Relaxed structures: amorphous Hf51Sr30Zr19 oxide

A learned potential made each cell by melting and quenching, and DFT then relaxed it at 0 K.

A cell of the glass, with its volume free (Hf19O63Sr11Zr7), relaxed in r2SCAN+rVV10:
100
Lattice="11.2143 0 0 0 11.2143 0 0 0 11.2143" pbc="T T T"
Hf 8.653 6.426 0.045
O 6.882 7.319 0.315
O 1.037 0.83 0.425
O 10.569 7.194 0.393
Hf 6.716 10.906 0.399
O 9.945 10.463 0.632
O 4.611 11.022 0.727
Hf 10.257 1.23 0.779
O 6.049 1.866 0.797
Sr 0.936 9.479 0.849
Hf 2.106 3.605 0.971
O 1.188 5.533 1.085
O 8.985 2.882 1.163
O 3.704 4.742 1.709
O 9.082 5.531 1.865
O 0.368 3.096 2.066
O 2.798 2.118 2.207
O 7.092 10.395 2.214
Zr 0.02 6.481 2.496
Zr 3.844 0.268 2.609
Sr 5.781 8.191 2.617
O 10.261 0.979 2.752
Sr 5.801 3.298 2.813
Hf 9.772 3.712 2.88
O 0.327 8.348 2.905
O 6.044 5.716 3.024
O 1.911 10.953 3.028
Sr 9.424 9.818 3.063
Zr 0.914 1.516 3.43
Hf 3.547 5.49 3.578
O 1.591 5.802 3.739
Hf 7.899 5.961 3.744
O 4.432 9.953 3.675
O 7.94 7.906 3.75
O 4.92 1.403 3.944
O 7.994 3.678 3.89
O 10.1 5.592 3.991
O 4.015 7.232 4.227
O 10.469 3.107 4.644
O 4.307 4.032 4.717
Sr 2.257 8.971 4.689
Sr 6.54 10.968 4.793
O 1.988 2.497 4.969
O 0.059 0.448 5.148
O 8.755 10.197 5.337
Hf 4.026 2.141 5.687
O 7.784 5.707 5.697
Hf 8.788 3.428 5.86
O 8.104 1.539 6.021
Sr 0.459 5.495 5.955
O 2.941 0.512 6.274
Sr 5.378 5.439 6.423
O 0.008 7.868 6.351
Sr 8.646 7.99 6.357
Hf 1.154 1.436 6.497
Hf 9.599 0.172 6.603
O 5.53 1.064 6.667
O 10.384 2.216 7.065
O 7.039 3.663 7.16
O 3.835 3.182 7.397
O 9.549 4.64 7.372
O 3.146 5.765 7.424
O 2.494 8.821 7.446
O 6.42 8.768 7.457
O 0.567 11.052 7.622
Sr 4.389 10.388 7.828
Hf 0.473 8.958 7.916
O 9.69 9.59 7.942
Hf 6.868 1.735 7.989
O 8.382 0.425 8.283
O 0.773 4.849 8.331
O 1.388 2.293 8.401
Hf 7.907 4.97 8.623
Zr 2.624 4.024 8.741
O 6.096 5.974 8.676
Zr 3.015 7.252 8.681
Zr 10.607 3.307 8.843
O 8.482 2.975 9.153
O 8.403 6.963 9.163
Zr 6.579 8.01 9.232
O 1.036 7.522 9.296
O 5.897 0.336 9.471
O 3.14 0.348 9.578
Hf 1.177 0.587 9.628
O 5.923 2.814 9.571
O 4.55 8.08 9.687
O 10.455 1.343 9.828
O 0.258 9.992 9.828
Hf 9.335 10.565 9.752
O 9.861 5.056 10.036
O 2.739 5.695 10.07
O 7.631 9.582 10.31
Hf 0.518 5.829 10.382
Hf 4.565 1.454 10.482
O 0.84 3.689 10.523
O 3.396 3.123 10.576
O 7.415 4.804 10.794
Hf 7.546 2.802 10.944
O 8.273 0.848 11.001
Sr 5.079 5.575 11.022

A cell of the glass, with its volume free (Hf19O63Sr11Zr7), relaxed in r2SCAN+rVV10:
100
Lattice="11.3911 0 0 0 11.3911 0 0 0 11.3911" pbc="T T T"
Sr 7.756 4.2 0.2
O 1.353 9.989 0.287
Hf 5.245 0.544 0.749
O 6.832 10.679 0.721
O 11.214 6.622 0.832
O 5.538 5.284 0.895
O 3.831 10.397 0.917
O 0.607 1.079 1.024
O 10.428 9.282 1.075
O 6.143 2.281 1.21
O 7.784 8.301 1.191
O 2.389 7.598 1.27
O 10.287 3.027 1.38
Zr 4.576 3.688 1.405
Hf 8.653 10.114 1.646
O 3.618 1.438 1.736
Hf 2.127 11.351 1.722
O 9.39 0.647 1.792
Hf 0.613 8.234 1.919
O 2.593 3.959 1.96
O 7.824 4.707 2.467
Sr 10.056 5.366 2.715
Sr 6.491 6.798 2.793
Hf 10.866 1.674 2.907
O 1.486 9.853 2.981
O 1.524 1.095 3.424
O 4.696 3.652 3.477
O 8.378 9.98 3.539
Sr 7.269 2.714 3.576
Hf 2.49 2.938 3.646
O 0.164 7.356 3.568
O 0.429 3.371 3.728
O 8.507 6.929 4.182
O 10.826 11.095 4.284
O 9.509 1.99 4.416
O 6.077 0.583 4.594
O 6.205 8.554 4.702
O 3.403 10.743 4.69
Hf 1.438 10.808 4.86
O 4.506 6.243 5.047
Sr 2.201 7.167 4.959
Zr 7.023 10.238 5.022
O 2.352 4.438 5.117
O 9.733 4.685 5.109
Sr 10.089 8.586 5.107
O 3.633 2.241 5.287
Zr 4.563 4.36 5.364
O 6.691 4.274 5.542
Hf 0.199 4.323 5.608
Hf 8.267 5.836 5.716
Hf 4.47 0.545 5.809
Hf 9.993 0.714 5.822
O 0.73 0.881 6.147
O 1.074 9.279 6.128
O 0.572 6.045 6.349
O 8.665 10.677 6.273
Sr 5.304 7.79 6.732
O 5.633 10.309 6.786
O 9.037 7.33 6.904
O 0.193 3.354 7.355
O 2.956 7.55 7.377
O 8.114 2.385 7.468
O 4.608 4.082 7.508
O 3.006 11.048 7.458
Hf 6.843 3.947 7.607
O 6.823 6.059 7.574
O 5.239 1.311 7.715
O 8.796 4.735 7.69
O 10.253 1.13 7.825
Sr 2.238 5.057 7.816
Hf 2.028 9.19 7.984
Zr 0.987 1.193 8.159
Zr 9.811 3.1 8.527
Sr 8.097 0.226 8.634
Hf 4.85 10.819 8.605
O 2.521 2.401 8.711
Hf 8.703 6.584 8.71
O 0.673 10.658 8.924
Hf 4.462 2.618 9.134
O 3.631 9.391 9.325
O 6.474 9.91 9.391
O 6.238 3.711 9.497
O 10.066 8.008 9.636
O 11.379 2.153 9.83
O 9.991 5.245 9.76
O 1.278 8.21 9.796
O 1.667 5.405 10.027
Sr 4.935 5.823 10.105
O 7.26 6.994 10.05
O 4.836 0.819 10.21
O 8.779 2.406 10.182
Hf 0.098 6.499 10.328
Hf 11.07 9.649 10.437
O 9.599 10.996 10.569
O 3.901 3.553 10.828
Hf 6.688 8.673 10.988
Sr 1.536 3.37 11.286
O 4.926 7.963 11.321
Zr 3.05 8.801 11.264
Zr 10.112 1.499 11.374

A cell of the glass, with its volume free (Hf19O63Sr11Zr7), relaxed in r2SCAN+rVV10:
100
Lattice="11.3831 0 0 0 11.3831 0 0 0 11.3831" pbc="T T T"
O 8.179 3.639 0.147
O 10.927 10.919 0.126
Hf 6.828 8.672 0.277
O 11.222 2.174 0.433
Hf 9.975 9.183 0.395
Sr 0.863 4.52 0.809
O 8.458 7.653 0.755
O 3.017 8.435 0.894
O 0.228 8.226 1.014
O 8.189 0.791 1.057
Hf 4.138 6.662 1.085
Hf 9.436 2.543 1.244
O 5.837 5.28 1.237
O 5.668 2.509 1.57
Sr 1.239 0.369 1.735
O 5.565 8.034 1.72
O 3.829 0.048 1.785
O 3.336 5.026 1.995
O 10.155 4.174 2.051
Sr 8.33 5.763 2.276
Hf 4.207 9.469 2.38
O 9.339 9.741 2.436
Hf 1.372 8.064 2.545
O 6.277 10.574 2.511
Hf 5.031 4.089 2.768
O 0.934 6.122 2.809
O 3.354 7.393 3.015
O 2.137 9.893 3.007
Hf 8.14 11.359 2.977
Zr 5.118 1.005 3.055
O 9.193 1.85 3.241
O 3.911 2.605 3.467
Hf 2.515 5.614 3.936
O 1.904 3.794 4.134
O 6.491 3.883 4.115
O 1.376 0.826 4.212
O 6.849 1.096 4.243
O 0.213 8.48 4.226
Sr 10.991 3.745 4.268
O 8.539 7.27 4.263
Hf 9.64 8.892 4.337
O 4.267 9.551 4.379
O 4.522 5.333 4.479
O 8.826 4.615 4.696
O 4.075 0.631 4.854
Hf 8.047 2.711 4.896
Zr 2.549 10.598 4.943
O 9.001 10.69 4.864
Hf 2.658 2.264 5.242
O 2.323 6.749 5.574
Sr 4.6 7.595 5.636
O 11.14 5.729 5.776
Hf 9.065 6.112 5.955
Zr 5.539 4.406 6.069
Sr 11.065 0.722 6.156
O 9.477 2.395 6.189
O 0.957 2.926 6.308
Hf 0.659 7.584 6.261
O 9.955 8.142 6.329
O 4.121 3.039 6.434
O 1.74 9.431 6.469
O 2.289 0.587 6.621
O 6.87 2.947 6.594
O 7.073 5.898 6.605
Sr 5.57 0.899 6.833
O 4.682 5.653 7.574
O 5.648 8.388 7.62
Zr 0.34 4.188 7.679
O 9.7 5.119 7.819
O 0.518 6.891 8.127
Sr 9.068 9.723 8.272
Hf 2.162 10.842 8.29
O 0.058 11.026 8.327
Hf 6.438 6.706 8.449
Sr 8.54 3.032 8.471
O 4.169 0.024 8.56
O 6.811 10.804 8.591
O 2.03 4.449 8.661
O 8.269 7.339 8.714
O 11.033 2.729 8.863
O 3.085 9.186 9.031
Hf 5.103 9.656 9.098
Zr 10.165 6.642 9.236
Hf 3.808 4.852 9.29
O 9.123 0.835 9.524
O 6.141 5.017 9.637
O 10.503 8.53 9.918
O 1.843 0.541 10.041
Zr 11.19 0.943 9.963
O 6.419 2.012 10.041
O 5.818 7.827 10.194
Sr 1.571 7.872 10.29
Zr 7.427 0.312 10.443
O 4.169 3.443 10.613
O 11.04 5.682 10.611
O 3.327 6.173 10.681
Sr 4.072 1.065 10.818
O 8.271 9.84 10.804
O 5.683 10.399 10.988
Hf 6.201 3.694 11.176

A cell of the glass, with its volume free (Hf19O63Sr11Zr7), relaxed in r2SCAN+rVV10:
100
Lattice="11.2247 0 0 0 11.2247 0 0 0 11.2247" pbc="T T T"
O 8 0.306 0
Zr 7.52 6.896 0.149
O 1.936 0.264 0.189
O 6.33 8.826 0.188
O 5.369 0.618 0.301
Hf 10.077 0.435 0.392
Hf 6.973 2.253 0.531
Hf 4.235 4.486 0.459
O 10.904 9.837 0.701
O 0.574 6.919 0.898
O 2.837 3.046 1.092
Hf 4.668 7.825 1.109
Hf 10.2 8.07 1.25
O 3.342 6.143 1.268
O 5.612 3.415 1.411
O 9.012 6.158 1.449
Zr 7.041 10.368 1.537
O 8.39 3.021 1.777
O 11.124 1.254 1.894
O 6.203 6.663 1.917
O 0.035 4.229 2.086
O 8.335 8.79 2.215
Hf 1.245 2.57 2.322
O 3.31 8.677 2.308
Sr 1.479 10.232 2.301
O 6.648 0.961 2.383
O 8.957 11.204 2.365
O 5.758 9.223 2.765
Hf 9.487 4.722 2.98
O 2.389 1.054 3.092
Sr 1.616 6.355 3.143
O 10.818 8.432 3.168
Sr 4.695 1.973 3.391
Zr 7.101 7.576 3.433
Hf 8.214 1.661 3.535
Zr 9.586 9.943 3.851
O 8.041 5.892 4.123
O 9.277 3.197 4.23
O 4.076 4.245 4.326
O 10.624 5.724 4.334
Hf 4.127 8.905 4.263
O 1.279 2.911 4.378
O 0.034 10.818 4.49
O 3.016 7.41 4.771
O 6.75 2.047 4.854
O 5.766 7.498 4.908
O 8.318 8.632 4.92
O 2.742 10.236 4.915
O 8.658 0.262 5.002
Hf 1.609 0.778 5.045
Sr 6.029 5.054 5.508
O 3.391 1.66 5.605
Hf 2.861 3.581 5.637
Hf 9.454 6.865 5.593
O 5.376 9.892 5.637
Sr 10.702 3.614 6.028
O 10.554 8.227 6.52
Hf 6.743 8.72 6.512
Hf 7.5 1.2 6.618
O 1.534 4.81 6.565
Sr 1.757 8.008 6.631
O 0.608 1.487 6.707
O 7.705 6.845 6.854
Sr 10.383 10.634 6.977
O 7.234 3.365 7.113
O 9.802 5.615 7.062
Sr 3.928 11.116 7.071
O 7.63 10.34 7.322
O 9.218 1.454 7.507
O 3.848 3.727 7.451
O 1.664 10.235 7.654
O 5.871 1.248 7.893
Zr 8.181 4.912 8.129
O 3.076 6.649 8.059
O 5.655 8.396 8.205
O 5.925 5.259 8.256
Hf 5.593 3.174 8.508
Hf 2.145 4.634 8.463
O 9.774 3.744 8.626
Hf 10.78 2.026 8.773
Sr 10.207 7.451 8.861
Hf 4.77 6.786 9.018
O 1.327 2.938 9.099
O 3.565 0.02 9.431
O 10.934 0.022 9.503
O 0.733 5.762 9.495
Sr 6.279 10.496 9.494
Zr 1.582 10.373 9.616
O 1.071 8.452 9.752
O 8.405 5.851 9.883
O 7.034 3.156 9.988
O 4.342 2.972 10.124
O 3.28 5.298 10.063
O 3.735 8.047 10.525
O 10.211 2.175 10.702
Zr 1.974 6.893 10.667
O 5.602 6.144 10.84
O 8.974 8.202 10.836
Sr 10.33 4.521 10.948
Hf 3.59 1.278 10.954

A cell of the glass, with its volume free (Hf18O61Sr11Zr7), relaxed in r2SCAN+rVV10:
97
Lattice="11.1286 0 0 0 11.1286 0 0 0 11.1286" pbc="T T T"
O 2.869 5.927 0.838
Hf 10.96 8.363 0.781
O 9.013 2.918 1.007
O 8.146 5.734 0.986
O 4.269 8.186 1.17
Hf 9.831 4.678 1.338
O 0.139 6.452 1.407
O 5.205 0.907 1.482
O 9.388 9.46 1.591
Hf 4.995 10.053 1.745
Sr 6.818 2.684 1.941
Sr 2.745 3.045 1.921
O 1.482 9.015 1.892
Sr 6.189 6.787 2.083
O 1.713 0.758 2.239
Sr 10.403 1.308 2.211
O 0.344 3.627 2.262
Hf 2.783 7.179 2.392
O 5.204 4.467 2.587
O 6.576 9.568 2.717
O 3.851 10.183 3.349
O 8.397 0.378 3.398
O 9.644 5.127 3.442
Hf 8.474 9.332 3.409
O 2.176 5.51 3.455
Zr 1.78 10.359 3.501
O 4.405 7.007 3.674
O 7.733 7.464 3.697
Hf 0.49 4.723 3.96
O 2.086 8.156 4.168
O 10.927 10.698 4.161
O 10.119 8.181 4.284
O 6.475 2.887 4.447
Sr 5.979 0.321 4.463
Hf 5.452 4.701 4.526
Hf 9.019 6.501 4.794
O 9.716 2.353 4.955
Hf 9.312 0.345 5.256
O 1.122 3.414 5.262
O 7.423 5.136 5.277
Hf 3.945 7.943 5.418
O 8.147 9.831 5.391
O 4.123 3.797 5.586
O 11.127 6.157 5.555
Zr 0.581 8.241 5.582
O 1.971 10.127 5.667
O 4.264 1.117 5.838
Hf 7.993 3.099 5.868
O 5.118 6.403 6.148
O 7.604 1.182 6.312
O 4.745 9.526 6.294
O 2.378 7.461 6.601
Zr 0.113 2.459 6.697
O 8.557 6.896 6.744
Sr 2.455 5.01 6.778
O 10.535 0.504 6.918
Zr 3.216 10.98 6.97
Zr 4.864 2.581 7.118
O 9.428 3.415 7.315
O 6.517 3.779 7.287
Zr 6.873 6.062 7.339
O 2.045 1.492 7.362
O 0.155 8.642 7.548
Sr 6.953 10.017 7.515
O 0.803 3.703 8.068
Sr 10.279 5.637 8.104
O 5.053 0.82 8.358
O 3.675 3.54 8.387
Hf 1.936 8.007 8.602
Zr 10.991 10.58 8.623
O 6.567 7.664 8.659
O 2.076 10.097 8.656
O 1.447 6.064 8.85
O 9.02 10.162 8.8
O 7.934 5.339 8.983
O 3.822 7.651 8.963
Hf 1.987 2.493 9.256
O 0.445 1.212 9.533
Sr 8.412 2.903 9.689
Hf 5.138 8.162 10.278
Hf 5.346 1.034 10.424
Hf 7.825 6.719 10.412
O 3.353 1.595 10.534
Sr 4.447 4.541 10.489
O 9.496 7.84 10.489
O 1.27 7.95 10.538
O 7.37 0.354 10.581
O 6.117 2.854 10.622
O 10.451 4.894 10.552
Hf 8.607 9.927 10.749
O 4.691 10.147 10.737
O 10.782 10.178 10.741
O 1.973 3.843 10.76
Hf 1.205 5.699 10.816
O 5.815 6.369 10.863
O 7.058 8.648 11.065
Sr 2.114 10.709 11.104

A cell of the glass, with its volume free (Hf19O63Sr11Zr7), relaxed in r2SCAN+rVV10:
100
Lattice="11.0933 0 0 0 11.0933 0 0 0 11.0933" pbc="T T T"
O 9.737 7.853 0.149
Hf 5.597 5.553 0.243
O 3.594 5.789 0.248
O 9.159 0.521 0.468
O 1.525 8.035 0.628
O 5.152 3.591 0.666
O 10.084 5.34 0.68
Zr 4.977 10.982 0.788
O 8.257 3.112 1.065
O 6.513 1.173 1.428
Sr 1.065 10.933 1.499
Hf 10.957 7.102 1.598
O 5.107 7.285 1.584
Sr 7.332 8.194 1.573
O 7.052 5.591 1.706
Hf 3.087 7.163 1.674
O 3.486 0.619 2.016
O 1.456 5.906 2.089
Zr 8.517 1.158 2.17
O 10.707 1.701 2.246
Zr 8.761 4.727 2.3
O 9.277 6.96 2.798
O 0.081 8.742 2.827
O 5.557 10.228 2.78
Sr 4.732 2.677 2.885
O 2.79 9.082 2.866
O 8.694 10.411 3.216
O 10.692 4.515 3.486
O 8.804 2.832 3.591
O 2.559 3.448 3.681
O 3.108 6.704 3.763
Zr 3.81 10.711 3.829
Sr 5.813 6.447 3.92
Hf 10.822 2.496 4.045
Hf 1.739 5.174 4.041
Hf 9.426 8.588 4.058
O 6.88 1.415 4.192
O 7.336 8.462 4.159
O 8.066 5.104 4.319
Zr 1.604 8.316 4.39
O 1.311 1.207 4.5
O 0.35 6.689 4.532
Hf 6.871 10.471 4.458
O 3.913 1.379 4.824
O 5.539 4.041 4.78
Hf 7.368 3.264 5.108
O 10.955 9.463 5.211
Zr 9.896 5.539 5.314
O 2.41 10.006 5.281
O 5.15 10.211 5.391
O 10.083 1.194 5.53
O 0.681 3.677 5.559
Hf 2.702 2.683 5.702
O 9.163 7.369 5.698
Zr 0.818 0.005 5.99
O 2.815 4.886 5.981
O 5.115 6.754 6.196
O 7.857 10.453 6.327
O 9.236 3.797 6.416
O 1.925 7.526 6.419
Hf 4.826 4.846 6.731
O 7.35 2.139 6.815
Sr 3.877 8.793 6.804
O 6.844 4.733 7.036
Hf 8.937 0.841 7.072
O 11.015 5.7 7.108
Sr 7.163 7.676 7.089
O 1.426 1.712 7.194
O 4.131 2.83 7.161
Sr 10.77 8.239 7.255
Hf 11.085 3.648 7.54
Sr 5.434 0.774 7.641
O 10.362 10.652 7.757
Hf 2.133 6.087 7.884
O 1.928 10.226 8.139
Hf 7.889 3.644 8.321
O 5.72 9.382 8.282
O 3.891 5.281 8.429
O 10.234 2.003 8.499
O 8.964 7.567 8.709
O 1.357 4.351 8.78
O 3.316 7.766 8.936
Hf 0.754 0.612 8.98
O 9.571 4.492 9.089
O 7.635 1.78 9.232
O 0.743 7.168 9.233
Hf 10.014 6.387 9.796
Sr 3.289 3.347 9.935
O 6.715 4.239 9.852
Hf 5.112 8.506 9.876
Hf 1.892 8.852 9.9
O 6.269 6.946 10.044
Sr 8.895 9.847 10.043
O 5.028 1.233 10.293
O 0.382 10.187 10.288
O 1.439 1.696 10.441
Hf 6.622 2.43 10.907
O 3.586 9.607 10.881
Sr 10.436 2.878 11.001
O 6.346 9.66 11.049
